Relaxed surfaces of Te5Ge3Cr (P3m1)

Miller indices refer to the conventional cell with roughly a = 4.1 Å, c = 15.7 Å. A slab's termination, or an adsorbate's site, needn't be the most stable one. Unless it was free, the lattice is the bulk crystal's, which may come from another functional.

A (0001) slab (4 Cr, 12 Ge and 20 Te atoms), relaxed in r2SCAN+rVV10 with the first 30 atoms held:
36
Lattice="4.0118 0 0 -2.0059 3.4743 0 0 0 80.9944" pbc="T T F"
Ge 0 2.316 12.474
Te 2.006 1.158 14.667
Cr 0 0 16.153
Te 0 2.316 17.629
Ge 2.006 1.158 19.906
Te 0 0 21.397
Te 0 2.316 24.626
Ge 2.006 1.158 26.102
Te 0 0 28.431
Ge 0 2.316 29.96
Te 2.006 1.158 32.154
Cr 0 0 33.638
Te 0 2.316 35.115
Ge 2.006 1.158 37.392
Te 0 0 38.883
Te 0 2.316 42.112
Ge 2.006 1.158 43.588
Te 0 0 45.917
Ge 0 2.316 47.446
Te 2.006 1.158 49.639
Cr 0 0 51.125
Te 0 2.316 52.601
Ge 2.006 1.158 54.878
Te 0 0 56.369
Te 0 2.316 59.598
Ge 2.006 1.158 61.074
Te 0 0 63.403
Ge 0 2.316 64.932
Te 2.006 1.158 67.126
Cr 0 0 68.61
Te 0 2.316 7.122
Ge 2.006 1.158 8.6
Te 0 0 10.949
Te 0 2.316 70.088
Ge 2.006 1.158 72.383
Te 0 0 73.869
